Relaxed structures from a DFT study of OH on Se's site in free-standing monolayer 2H-WSe2

They can include metastable forms and reference structures, such as a clean host or a free molecule. Learned potentials proposed many of the starting structures, and made any amorphous part.

A slab (HOSe71W36, charge +2, net moment 1 μB), relaxed in r2SCAN+rVV10:
109
Lattice="19.7951 0 0 -9.8975 17.143 0 0 0 19" pbc="T T F"
Se 0 1.905 7.592
Se 3.308 1.919 7.683
Se 6.598 1.909 7.727
Se 9.898 1.912 7.738
Se 13.2 1.91 7.727
Se 16.489 1.918 7.682
Se -1.664 4.758 7.68
Se 1.666 4.757 7.679
Se 4.955 4.767 7.728
Se 8.253 4.764 7.743
Se 11.545 4.762 7.742
Se 14.84 4.767 7.729
Se -3.306 7.613 7.728
Se 0 7.619 7.716
Se 3.308 7.614 7.729
Se 6.601 7.617 7.741
Se 9.897 7.621 7.747
Se 13.196 7.618 7.742
Se -4.953 10.475 7.739
Se -1.649 10.474 7.73
Se 1.651 10.472 7.73
Se 4.953 10.475 7.739
Se 8.253 10.472 7.742
Se 11.544 10.471 7.743
Se -6.602 13.329 7.73
Se -3.303 13.329 7.73
Se 0 13.335 7.732
Se 3.305 13.33 7.73
Se 6.604 13.328 7.731
Se 9.898 13.328 7.726
Se -8.259 16.175 7.682
Se -4.948 16.192 7.711
Se -1.647 16.192 7.732
Se 1.649 16.191 7.732
Se 4.949 16.192 7.713
Se 8.262 16.176 7.681
W 0.001 0.041 9.304
W -1.617 2.838 9.302
W 1.617 2.837 9.302
W 3.274 0.011 9.353
W 6.589 0.002 9.39
W 9.899 0.006 9.4
W 13.205 0.006 9.39
W 16.525 0.01 9.353
W 4.934 2.858 9.386
W 8.24 2.856 9.405
W 11.557 2.854 9.405
W 14.864 2.856 9.387
W -3.284 5.697 9.386
W 0.002 5.681 9.353
W 3.284 5.696 9.386
W 6.598 5.711 9.407
W 9.899 5.717 9.413
W 13.196 5.713 9.407
W -4.945 8.568 9.405
W -1.654 8.56 9.39
W 1.654 8.559 9.39
W 4.95 8.568 9.405
W 8.244 8.57 9.413
W 11.551 8.568 9.413
W -3.298 11.424 9.4
W 0.002 11.427 9.397
W 3.297 11.427 9.4
W 6.605 11.428 9.405
W 9.899 11.436 9.407
W 13.191 11.43 9.405
W -8.256 14.299 9.387
W -4.955 14.296 9.39
W -1.656 14.285 9.397
W 1.657 14.282 9.397
W 4.958 14.295 9.39
W 8.257 14.303 9.387
O 0 1.908 10.44
Se 3.233 1.907 11.018
Se 16.564 1.906 11.019
Se -1.615 4.699 11.022
Se 1.617 4.698 11.022
Se 0 7.585 11.039
Se -8.285 16.246 11.02
Se -4.978 16.209 11.043
Se 4.979 16.21 11.042
Se 8.288 16.248 11.022
Se 6.577 1.902 11.062
Se 9.898 1.906 11.07
Se 13.22 1.903 11.063
Se 4.933 4.754 11.06
Se 8.246 4.757 11.076
Se 11.551 4.756 11.076
Se 14.862 4.754 11.059
Se -3.29 7.598 11.062
Se 3.292 7.599 11.06
Se 6.592 7.614 11.078
Se 9.897 7.621 11.081
Se 13.205 7.615 11.078
Se -4.948 10.478 11.07
Se -1.645 10.465 11.062
Se 1.647 10.464 11.062
Se 4.947 10.478 11.069
Se 8.251 10.481 11.077
Se 11.546 10.48 11.077
Se -3.308 13.337 11.062
Se 0 13.335 11.062
Se 3.31 13.338 11.063
Se 6.608 13.35 11.059
Se -6.606 13.351 11.059
Se 9.898 13.353 11.063
Se -1.656 16.193 11.06
Se 1.658 16.192 11.06
H 0 1.909 11.408

A slab (HOSe71W36, charge +1), relaxed in r2SCAN+rVV10:
109
Lattice="19.7951 0 0 -9.8975 17.143 0 0 0 19" pbc="T T F"
Se 0.001 1.904 7.593
Se 3.307 1.92 7.687
Se 6.599 1.911 7.734
Se 9.898 1.909 7.743
Se 13.197 1.911 7.732
Se 16.489 1.92 7.685
Se -1.666 4.76 7.685
Se 1.667 4.76 7.687
Se 4.956 4.765 7.733
Se 8.25 4.764 7.747
Se 11.545 4.765 7.746
Se 14.84 4.765 7.732
Se -3.305 7.616 7.732
Se 0.001 7.62 7.717
Se 3.306 7.616 7.733
Se 6.603 7.619 7.747
Se 13.194 7.619 7.746
Se -4.952 10.474 7.743
Se -1.651 10.475 7.734
Se 1.653 10.475 7.734
Se 4.954 10.473 7.743
Se 8.25 10.472 7.747
Se 11.546 10.473 7.747
Se -6.603 13.329 7.733
Se -3.301 13.331 7.734
Se 0.001 13.333 7.735
Se 3.302 13.331 7.733
Se 6.605 13.329 7.732
Se 9.898 13.325 7.733
Se -8.257 16.177 7.687
Se -4.947 16.19 7.718
Se -1.649 16.193 7.734
Se 1.649 16.193 7.734
Se 4.948 16.189 7.716
Se 8.259 16.176 7.686
Se 9.898 7.619 7.752
W 0 0.04 9.304
W -1.615 2.837 9.303
W 1.615 2.837 9.305
W 3.275 0.014 9.356
W 6.59 0.004 9.393
W 9.898 0.001 9.402
W 13.206 0.004 9.392
W 16.521 0.014 9.354
W 4.931 2.856 9.39
W 8.243 2.858 9.408
W 11.553 2.858 9.407
W 14.865 2.855 9.388
W -3.289 5.699 9.388
W 0 5.685 9.355
W 3.289 5.699 9.39
W 6.597 5.713 9.41
W 9.898 5.713 9.416
W 13.2 5.713 9.409
W -4.947 8.566 9.407
W -1.649 8.561 9.392
W 1.65 8.561 9.392
W 4.948 8.566 9.408
W 8.248 8.571 9.416
W 11.548 8.571 9.416
W -6.601 11.432 9.408
W -3.3 11.427 9.402
W 0.001 11.424 9.399
W 3.302 11.427 9.402
W 6.603 11.432 9.408
W 9.898 11.431 9.41
W -8.255 14.302 9.39
W -4.956 14.291 9.393
W -1.652 14.287 9.399
W 1.654 14.287 9.398
W 4.958 14.29 9.392
W 8.256 14.301 9.389
O -0.002 1.904 10.439
Se 3.231 1.908 11.022
Se 16.565 1.907 11.02
Se -1.618 4.701 11.02
Se 1.617 4.7 11.021
Se 0.001 7.585 11.042
Se -8.285 16.249 11.021
Se -4.977 16.207 11.043
Se 4.978 16.207 11.041
Se 8.285 16.249 11.02
Se 6.579 1.904 11.062
Se 9.898 1.903 11.071
Se 13.218 1.903 11.061
Se 4.934 4.753 11.063
Se 8.244 4.758 11.079
Se 11.553 4.758 11.078
Se 14.862 4.753 11.061
Se -3.288 7.602 11.061
Se 3.289 7.602 11.062
Se 6.594 7.616 11.079
Se 9.898 7.619 11.083
Se 13.203 7.616 11.078
Se -4.947 10.476 11.07
Se -1.647 10.467 11.062
Se 1.649 10.467 11.062
Se 4.949 10.477 11.07
Se 8.248 10.482 11.078
Se 11.548 10.482 11.078
Se -3.305 13.338 11.063
Se 0.001 13.333 11.062
Se 3.307 13.339 11.062
Se -6.607 13.351 11.062
Se 6.608 13.351 11.061
Se 9.898 13.35 11.062
Se -1.657 16.193 11.063
Se 1.659 16.193 11.062
H -0.005 1.902 11.407

A slab (HOSe71W36, charge +1), relaxed in r2SCAN+rVV10:
109
Lattice="19.7951 0 0 -9.8975 17.143 0 0 0 19" pbc="T T F"
Se -0.026 1.919 7.689
Se 3.328 1.941 7.886
Se 16.486 1.921 7.899
Se -1.669 4.761 7.899
Se 1.662 4.76 7.894
Se 4.963 4.775 7.947
Se 14.835 4.768 7.949
Se -0.002 7.623 7.934
Se 9.893 13.314 7.947
Se -8.266 16.146 7.886
Se -4.939 16.185 7.926
Se 4.944 16.19 7.935
Se 8.254 16.18 7.895
Se 6.608 1.911 7.952
Se 9.902 1.91 7.969
Se 13.196 1.911 7.955
Se 8.254 4.766 7.973
Se 11.545 4.765 7.973
Se -3.305 7.617 7.954
Se 3.303 7.616 7.955
Se 6.603 7.622 7.972
Se 9.898 7.619 7.979
Se 13.193 7.619 7.973
Se -4.952 10.47 7.969
Se -1.652 10.475 7.961
Se 1.652 10.476 7.961
Se 4.952 10.474 7.97
Se 8.248 10.47 7.972
Se 11.546 10.469 7.973
Se -6.6 13.322 7.953
Se -3.3 13.33 7.962
Se 0 13.334 7.963
Se 3.301 13.332 7.962
Se 6.603 13.331 7.956
Se -1.647 16.193 7.962
Se 1.649 16.193 7.962
H 1.661 0.946 9.415
W -0.026 0.104 9.504
W -1.57 2.811 9.5
W 1.546 2.827 9.503
W 3.297 0.001 9.567
W 6.583 0.005 9.614
W 9.898 0.005 9.63
W 13.209 0.007 9.617
W 16.52 0.015 9.568
W 4.942 2.869 9.603
W 8.245 2.857 9.633
W 11.556 2.858 9.634
W 14.867 2.86 9.605
W -0.001 5.685 9.567
W 3.288 5.689 9.603
W 6.596 5.715 9.633
W 9.899 5.714 9.644
W 13.201 5.712 9.634
W 16.504 5.695 9.604
W -4.945 8.564 9.634
W -1.649 8.557 9.615
W 1.645 8.558 9.615
W 4.946 8.564 9.633
W 8.248 8.571 9.643
W 11.548 8.57 9.644
W -6.6 11.431 9.633
W -3.303 11.426 9.629
W 0 11.425 9.626
W 3.301 11.428 9.629
W 6.603 11.434 9.633
W 9.896 11.43 9.633
W -4.961 14.296 9.615
W -1.653 14.288 9.626
W 1.653 14.288 9.627
W 4.958 14.296 9.616
W 8.264 14.308 9.604
W 11.533 14.285 9.603
O -0.028 1.92 10.54
Se 3.227 1.927 11.234
Se 16.591 1.915 11.226
Se -1.611 4.675 11.226
Se 1.604 4.678 11.232
Se -8.304 16.242 11.235
Se 8.297 16.272 11.233
Se 6.574 1.907 11.284
Se 9.9 1.905 11.298
Se 13.228 1.907 11.286
Se 14.869 4.749 11.283
Se 4.93 4.755 11.282
Se 8.242 4.759 11.303
Se 11.556 4.758 11.305
Se -3.285 7.591 11.285
Se -0.002 7.575 11.263
Se 3.283 7.59 11.281
Se 6.592 7.616 11.304
Se 9.898 7.619 11.311
Se 13.204 7.614 11.305
Se -4.948 10.473 11.298
Se -1.649 10.463 11.287
Se 1.648 10.463 11.288
Se 4.948 10.476 11.296
Se 8.247 10.483 11.304
Se 11.547 10.482 11.304
Se -3.31 13.34 11.286
Se 0 13.333 11.291
Se 3.31 13.341 11.288
Se -6.612 13.353 11.284
Se 6.615 13.361 11.282
Se 9.894 13.353 11.283
Se -4.98 16.209 11.27
Se -1.661 16.197 11.287
Se 1.662 16.196 11.288
Se 4.986 16.213 11.265

A slab (HOSe71W36, net moment 1 μB), relaxed in r2SCAN+rVV10:
109
Lattice="19.7951 0 0 -9.8975 17.143 0 0 0 19" pbc="T T F"
Se -0.085 1.954 7.67
Se 3.29 1.9 7.915
Se 6.597 1.896 7.947
Se 13.179 1.914 7.942
Se 16.45 1.928 7.879
Se -1.693 4.791 7.879
Se 1.649 4.755 7.88
Se 4.945 4.753 7.943
Se 14.816 4.78 7.935
Se -3.316 7.631 7.942
Se -0.004 7.625 7.923
Se -1.644 10.472 7.949
Se -6.591 13.339 7.947
Se 9.904 13.342 7.942
Se -4.865 16.142 7.854
Se -8.248 16.202 7.915
Se 1.656 16.188 7.949
Se 4.942 16.192 7.923
Se 8.254 16.196 7.88
Se 9.892 1.907 7.958
Se 8.238 4.761 7.967
Se 11.529 4.77 7.962
Se 3.3 7.606 7.95
Se 6.595 7.618 7.965
Se 9.888 7.625 7.97
Se 13.181 7.631 7.962
Se -4.953 10.48 7.958
Se 1.658 10.471 7.952
Se 4.955 10.473 7.961
Se 8.248 10.48 7.965
Se 11.543 10.486 7.967
Se -3.281 13.317 7.955
Se 0.014 13.326 7.951
Se 3.308 13.33 7.952
Se 6.61 13.34 7.95
Se -1.626 16.184 7.955
H 1.561 1.004 9.42
W -0.068 0.167 9.497
W -1.626 2.844 9.478
W 1.471 2.833 9.497
W 9.913 0.001 9.619
W 13.206 0.008 9.604
W 16.512 0.024 9.554
W 4.933 2.849 9.596
W 8.236 2.848 9.623
W 11.542 2.861 9.622
W 14.844 2.87 9.589
W -0.013 5.689 9.554
W 3.271 5.677 9.595
W 6.58 5.709 9.624
W 9.886 5.718 9.633
W 13.186 5.721 9.621
W 16.484 5.711 9.589
W -1.651 8.56 9.604
W 1.644 8.555 9.606
W 4.942 8.563 9.624
W 8.24 8.576 9.634
W 11.538 8.58 9.633
W 14.841 8.574 9.622
W -6.595 11.444 9.623
W -3.292 11.416 9.619
W 0.007 11.42 9.617
W 3.305 11.426 9.62
W 6.603 11.439 9.624
W 9.893 11.448 9.624
W -8.249 14.304 9.596
W -4.929 14.303 9.606
W -1.632 14.276 9.617
W 1.661 14.284 9.616
W 4.961 14.3 9.606
W 8.266 14.329 9.595
W -6.429 17.046 9.567
W -3.304 17.117 9.606
O -0.109 1.968 10.539
Se 3.195 1.889 11.195
Se 16.56 1.927 11.212
Se -1.636 4.696 11.212
Se 1.586 4.674 11.23
Se -8.286 16.289 11.195
Se 8.293 16.291 11.23
Se 6.568 1.891 11.272
Se 9.894 1.903 11.287
Se 13.214 1.911 11.271
Se 4.914 4.735 11.271
Se 8.229 4.754 11.29
Se 11.542 4.763 11.291
Se 14.85 4.76 11.268
Se -3.295 7.602 11.271
Se -0.007 7.575 11.252
Se 3.279 7.582 11.27
Se 6.585 7.613 11.293
Se 9.889 7.624 11.299
Se 13.193 7.624 11.291
Se -4.949 10.481 11.287
Se -1.641 10.458 11.279
Se 1.653 10.459 11.278
Se 4.95 10.476 11.287
Se 8.247 10.492 11.293
Se 11.545 10.497 11.29
Se -3.29 13.325 11.275
Se 0.014 13.326 11.283
Se 3.317 13.34 11.278
Se -6.602 13.367 11.272
Se 6.621 13.37 11.27
Se 9.904 13.378 11.271
Se -4.903 16.164 11.33
Se -1.638 16.187 11.275
Se 1.67 16.193 11.279
Se 4.984 16.219 11.252

A slab (HOSe71W36, net moment 1 μB), relaxed in r2SCAN+rVV10:
109
Lattice="19.7951 0 0 -9.8975 17.143 0 0 0 19" pbc="T T F"
Se 0 1.89 7.569
Se 3.285 1.93 7.633
Se 16.511 1.93 7.634
Se -1.66 4.763 7.625
Se 1.661 4.764 7.625
Se 0 7.627 7.642
Se -6.589 13.316 7.635
Se 6.589 13.316 7.635
Se 9.898 13.314 7.629
Se -8.218 16.152 7.56
Se -4.944 16.195 7.643
Se 4.945 16.195 7.643
Se 8.218 16.151 7.56
Se 6.59 1.913 7.669
Se 9.898 1.91 7.677
Se 13.206 1.913 7.669
Se 4.95 4.762 7.665
Se 8.248 4.76 7.676
Se 11.548 4.76 7.676
Se 14.846 4.762 7.665
Se -3.302 7.618 7.656
Se 3.303 7.618 7.656
Se 6.599 7.612 7.668
Se 9.898 7.61 7.672
Se 13.197 7.612 7.668
Se -4.947 10.47 7.658
Se -1.65 10.479 7.655
Se 1.65 10.479 7.655
Se 4.947 10.47 7.658
Se 8.246 10.463 7.655
Se 11.55 10.463 7.655
Se -3.295 13.334 7.653
Se 0 13.338 7.659
Se 3.296 13.334 7.653
Se -1.648 16.198 7.663
Se 1.649 16.198 7.663
W 9.896 17.087 9.15
W 3.27 0.007 9.278
W 6.59 0.002 9.322
W 9.898 0 9.333
W 13.206 0.002 9.322
W 16.526 0.006 9.278
W -1.597 2.863 9.269
W 1.598 2.863 9.269
W 4.921 2.858 9.326
W 8.24 2.857 9.34
W 11.556 2.857 9.34
W 14.875 2.858 9.326
W -3.29 5.71 9.319
W 0 5.707 9.291
W 3.291 5.711 9.318
W 6.594 5.711 9.337
W 9.898 5.711 9.341
W 13.202 5.711 9.337
W -4.946 8.569 9.327
W -1.649 8.57 9.316
W 1.649 8.57 9.316
W 4.946 8.569 9.327
W 8.247 8.568 9.331
W 11.549 8.568 9.331
W -6.599 11.428 9.317
W -3.299 11.43 9.32
W 0 11.429 9.32
W 3.3 11.43 9.32
W 6.6 11.427 9.317
W 9.898 11.422 9.311
W -8.243 14.288 9.278
W -4.956 14.286 9.306
W -1.652 14.289 9.323
W 1.653 14.289 9.323
W 4.956 14.286 9.306
W 8.244 14.288 9.278
O 0.001 2.132 10.507
Se 9.898 13.349 10.949
Se -8.301 16.235 10.918
Se 8.301 16.235 10.919
Se 3.22 1.896 10.957
Se 6.572 1.902 10.992
Se 9.898 1.903 11.001
Se 13.224 1.902 10.992
Se 16.576 1.895 10.957
Se -1.623 4.736 10.965
Se 1.624 4.737 10.965
Se 4.932 4.758 10.994
Se 8.242 4.759 11.005
Se 11.553 4.759 11.005
Se 14.864 4.758 10.994
Se -3.29 7.615 10.986
Se 0 7.606 10.971
Se 3.291 7.615 10.986
Se 6.594 7.62 10.997
Se 9.898 7.621 11
Se 13.202 7.62 10.998
Se -4.949 10.481 10.986
Se -1.649 10.475 10.983
Se 1.65 10.475 10.983
Se 4.95 10.48 10.986
Se 8.25 10.483 10.986
Se 11.546 10.483 10.986
Se -6.613 13.348 10.969
Se -3.31 13.339 10.981
Se 0 13.335 10.986
Se 3.31 13.339 10.981
Se 6.614 13.348 10.969
Se -4.984 16.199 10.961
Se -1.659 16.191 10.992
Se 1.66 16.191 10.992
Se 4.985 16.199 10.961
H 0.002 2.403 11.44

A slab (HOSe71W36, net moment 1 μB), relaxed in r2SCAN+rVV10:
109
Lattice="19.7951 0 0 -9.8975 17.143 0 0 0 19" pbc="T T F"
Se -0.001 1.904 7.5
Se 3.297 1.924 7.656
Se 6.597 1.912 7.701
Se 9.899 1.91 7.714
Se 13.199 1.911 7.704
Se 16.498 1.924 7.659
Se -1.666 4.749 7.658
Se 1.666 4.749 7.657
Se 4.96 4.768 7.697
Se 8.251 4.765 7.719
Se 11.546 4.764 7.721
Se 14.836 4.767 7.7
Se -3.305 7.613 7.703
Se 0 7.617 7.682
Se 3.305 7.614 7.701
Se 6.603 7.619 7.719
Se 9.898 7.618 7.726
Se 13.193 7.618 7.72
Se -4.953 10.472 7.714
Se -1.652 10.474 7.704
Se 1.653 10.474 7.704
Se 4.954 10.473 7.714
Se 8.25 10.472 7.72
Se 11.545 10.472 7.719
Se -6.606 13.331 7.702
Se -3.302 13.331 7.704
Se 0.001 13.333 7.704
Se 3.303 13.332 7.705
Se 6.606 13.331 7.703
Se 9.897 13.321 7.698
Se -8.267 16.182 7.657
Se -4.949 16.191 7.681
Se -1.649 16.194 7.704
Se 1.651 16.194 7.706
Se 4.95 16.191 7.684
Se 8.267 16.182 7.658
W 3.277 0.013 9.319
W 16.519 0.013 9.322
W 0.001 0.102 9.262
W -1.561 2.806 9.263
W 1.561 2.805 9.26
W 0 5.687 9.32
W 6.586 0.003 9.36
W 9.898 0.002 9.372
W 13.21 0.003 9.363
W 4.933 2.865 9.353
W 8.242 2.856 9.378
W 11.554 2.856 9.38
W 14.863 2.865 9.356
W 3.299 5.696 9.353
W 6.595 5.712 9.38
W 9.898 5.713 9.389
W 13.201 5.712 9.382
W 16.497 5.695 9.355
W -4.945 8.566 9.379
W -1.646 8.558 9.361
W 1.647 8.558 9.36
W 4.945 8.566 9.378
W 8.248 8.571 9.389
W 11.548 8.571 9.389
W -6.601 11.434 9.378
W -3.301 11.427 9.371
W 0 11.425 9.367
W 3.301 11.427 9.372
W 6.601 11.434 9.379
W 9.898 11.432 9.381
W -4.958 14.294 9.36
W -1.652 14.287 9.367
W 1.652 14.287 9.368
W 4.959 14.294 9.362
W 8.264 14.295 9.355
W 11.532 14.295 9.354
O -0.001 1.904 10.513
Se 3.21 1.908 10.981
Se 6.571 1.903 11.029
Se 9.897 1.902 11.042
Se 13.224 1.903 11.031
Se 16.586 1.907 10.984
Se -1.607 4.683 10.983
Se 1.609 4.682 10.981
Se 4.933 4.752 11.033
Se 8.242 4.757 11.049
Se 11.553 4.757 11.05
Se 14.863 4.752 11.036
Se -3.284 7.596 11.03
Se 0.001 7.579 11.01
Se 3.285 7.595 11.029
Se 6.592 7.615 11.048
Se 13.204 7.616 11.049
Se -4.946 10.477 11.041
Se -1.647 10.465 11.029
Se 1.648 10.465 11.03
Se 4.947 10.476 11.041
Se 8.248 10.483 11.049
Se 11.548 10.483 11.049
Se -3.308 13.34 11.029
Se 0 13.333 11.032
Se 3.308 13.339 11.031
Se -6.611 13.357 11.029
Se 6.612 13.356 11.03
Se 9.898 13.351 11.034
Se -4.983 16.21 11.009
Se -1.66 16.194 11.029
Se 1.66 16.193 11.031
Se 4.983 16.209 11.012
Se -8.294 16.266 10.982
Se 8.297 16.265 10.983
Se 9.898 7.619 11.055
H -0.004 1.904 11.5

A slab (HOSe71W36, charge +1), relaxed in HSE06:
109
Lattice="19.7233 0 0 -9.8616 17.0809 0 0 0 19" pbc="T T F"
Se 0.001 1.897 7.601
Se 3.293 1.914 7.689
Se 6.575 1.904 7.731
Se 9.862 1.902 7.741
Se 13.149 1.904 7.732
Se 16.431 1.914 7.69
Se -1.66 4.741 7.69
Se 1.66 4.741 7.689
Se 4.937 4.748 7.731
Se 8.22 4.747 7.743
Se 11.504 4.747 7.743
Se 14.786 4.748 7.732
Se -3.293 7.588 7.732
Se 0 7.592 7.718
Se 3.293 7.588 7.731
Se 6.578 7.592 7.743
Se 9.862 7.591 7.748
Se 13.146 7.592 7.743
Se -4.934 10.436 7.74
Se -1.645 10.437 7.733
Se 1.646 10.437 7.733
Se 4.935 10.436 7.74
Se 8.22 10.435 7.743
Se 11.504 10.435 7.743
Se -6.579 13.281 7.731
Se -3.289 13.283 7.733
Se 0 13.285 7.734
Se 3.29 13.284 7.733
Se 6.58 13.282 7.732
Se 9.862 13.278 7.731
Se -8.229 16.119 7.689
Se -4.93 16.131 7.718
Se -1.643 16.134 7.733
Se 1.644 16.134 7.733
Se 4.931 16.132 7.719
Se 8.229 16.119 7.69
W 0 0.039 9.308
W -1.609 2.827 9.308
W 1.61 2.827 9.308
W 3.263 0.014 9.355
W 6.567 0.005 9.388
W 9.862 0.002 9.397
W 13.157 0.005 9.389
W 16.461 0.014 9.356
W 4.914 2.846 9.385
W 8.213 2.848 9.402
W 11.511 2.848 9.402
W 14.81 2.846 9.386
W -3.278 5.679 9.386
W 0.001 5.665 9.356
W 3.278 5.679 9.385
W 6.573 5.692 9.403
W 9.862 5.693 9.409
W 13.151 5.692 9.404
W -4.929 8.535 9.402
W -1.643 8.531 9.389
W 1.644 8.531 9.389
W 4.93 8.535 9.402
W 8.218 8.541 9.408
W 11.506 8.541 9.409
W -6.578 11.391 9.401
W -3.288 11.386 9.397
W 0 11.383 9.394
W 3.289 11.386 9.397
W 6.579 11.391 9.402
W 9.862 11.389 9.403
W -8.225 14.249 9.385
W -4.939 14.238 9.388
W -1.646 14.236 9.394
W 1.647 14.236 9.394
W 4.939 14.239 9.389
W 8.226 14.249 9.386
O -0.001 1.898 10.436
Se 3.226 1.901 11.017
Se 16.498 1.901 11.018
Se -1.615 4.69 11.017
Se 1.616 4.689 11.017
Se 0 7.561 11.036
Se -4.957 16.147 11.035
Se 4.958 16.147 11.036
Se -8.251 16.184 11.017
Se 8.252 16.184 11.017
Se 6.557 1.897 11.053
Se 9.862 1.897 11.061
Se 13.167 1.898 11.054
Se 4.918 4.737 11.054
Se 8.214 4.742 11.068
Se 11.509 4.742 11.068
Se 14.805 4.737 11.054
Se -3.278 7.576 11.054
Se 3.278 7.576 11.053
Se 6.57 7.589 11.068
Se 9.862 7.591 11.071
Se 13.153 7.589 11.068
Se -4.93 10.439 11.061
Se -1.642 10.43 11.054
Se 1.643 10.43 11.054
Se 4.93 10.438 11.061
Se 8.218 10.443 11.068
Se 11.506 10.443 11.068
Se -6.583 13.301 11.053
Se -3.294 13.29 11.054
Se 0 13.285 11.055
Se 3.294 13.29 11.054
Se 6.584 13.301 11.054
Se 9.862 13.3 11.054
Se -1.651 16.135 11.054
Se 1.652 16.135 11.055
H 0 1.898 11.399

A slab (HOSe71W36, net moment 1 μB), relaxed in HSE06:
109
Lattice="19.7233 0 0 -9.8616 17.0809 0 0 0 19" pbc="T T F"
Se -0.092 1.95 7.677
Se 3.271 1.889 7.921
Se 6.572 1.887 7.945
Se 13.129 1.907 7.939
Se 16.387 1.921 7.879
Se 1.639 4.737 7.878
Se 4.925 4.734 7.938
Se -1.689 4.775 7.878
Se 14.76 4.763 7.932
Se -3.305 7.604 7.939
Se -0.005 7.598 7.92
Se 3.287 7.577 7.947
Se -1.637 10.434 7.945
Se 1.653 10.433 7.948
Se -6.567 13.292 7.945
Se 0.016 13.276 7.948
Se 3.297 13.281 7.949
Se 6.587 13.293 7.948
Se 9.868 13.295 7.939
Se -4.835 16.077 7.851
Se 1.651 16.129 7.946
Se 4.923 16.133 7.921
Se 8.222 16.139 7.879
Se -8.219 16.152 7.922
Se 9.856 1.9 7.954
Se 8.207 4.743 7.963
Se 11.486 4.753 7.958
Se 6.571 7.59 7.96
Se 9.851 7.598 7.965
Se 13.132 7.604 7.958
Se -4.935 10.442 7.954
Se 4.937 10.435 7.958
Se 8.218 10.443 7.96
Se 11.501 10.449 7.963
Se -3.265 13.264 7.951
Se -1.614 16.123 7.951
H 1.542 1.007 9.413
W -0.077 0.168 9.497
W -1.627 2.838 9.476
W 1.46 2.828 9.496
W 9.879 0 9.613
W 13.158 0.008 9.598
W 16.448 0.023 9.552
W 4.915 2.84 9.59
W 8.207 2.836 9.616
W 11.499 2.851 9.615
W 14.786 2.861 9.584
W -0.015 5.672 9.551
W 3.258 5.655 9.589
W 6.554 5.688 9.616
W 9.848 5.698 9.625
W 13.136 5.701 9.613
W 16.421 5.692 9.584
W -1.646 8.529 9.597
W 1.637 8.524 9.599
W 4.924 8.531 9.617
W 8.21 8.545 9.626
W 11.495 8.55 9.625
W 14.785 8.544 9.614
W -6.571 11.403 9.616
W -3.279 11.372 9.612
W 0.009 11.378 9.61
W 3.294 11.384 9.613
W 6.579 11.398 9.617
W 9.856 11.408 9.617
W -4.905 14.244 9.6
W -1.623 14.222 9.61
W 1.656 14.231 9.61
W 4.942 14.248 9.6
W -8.22 14.252 9.59
W 8.237 14.278 9.59
W -6.39 16.975 9.563
W -3.283 17.053 9.6
O -0.116 1.965 10.53
Se 3.182 1.879 11.181
Se 16.492 1.92 11.205
Se -1.635 4.685 11.205
Se 1.579 4.662 11.225
Se -0.008 7.55 11.243
Se -8.254 16.234 11.18
Se 4.963 16.159 11.244
Se 8.258 16.229 11.225
Se 6.544 1.884 11.261
Se 9.858 1.896 11.277
Se 13.163 1.904 11.262
Se 4.896 4.717 11.262
Se 8.198 4.736 11.278
Se 11.498 4.747 11.28
Se 14.793 4.745 11.258
Se -3.286 7.576 11.261
Se 3.267 7.554 11.259
Se 6.561 7.584 11.282
Se 9.852 7.597 11.287
Se 13.143 7.597 11.28
Se -4.931 10.443 11.277
Se -1.634 10.419 11.269
Se 1.648 10.42 11.268
Se 4.933 10.437 11.276
Se 8.217 10.454 11.282
Se 11.503 10.46 11.278
Se -6.577 13.319 11.261
Se -3.273 13.273 11.266
Se 0.016 13.276 11.274
Se 3.305 13.29 11.269
Se 6.597 13.321 11.26
Se 9.868 13.329 11.263
Se -4.872 16.098 11.323
Se -1.626 16.126 11.266
Se 1.664 16.133 11.269
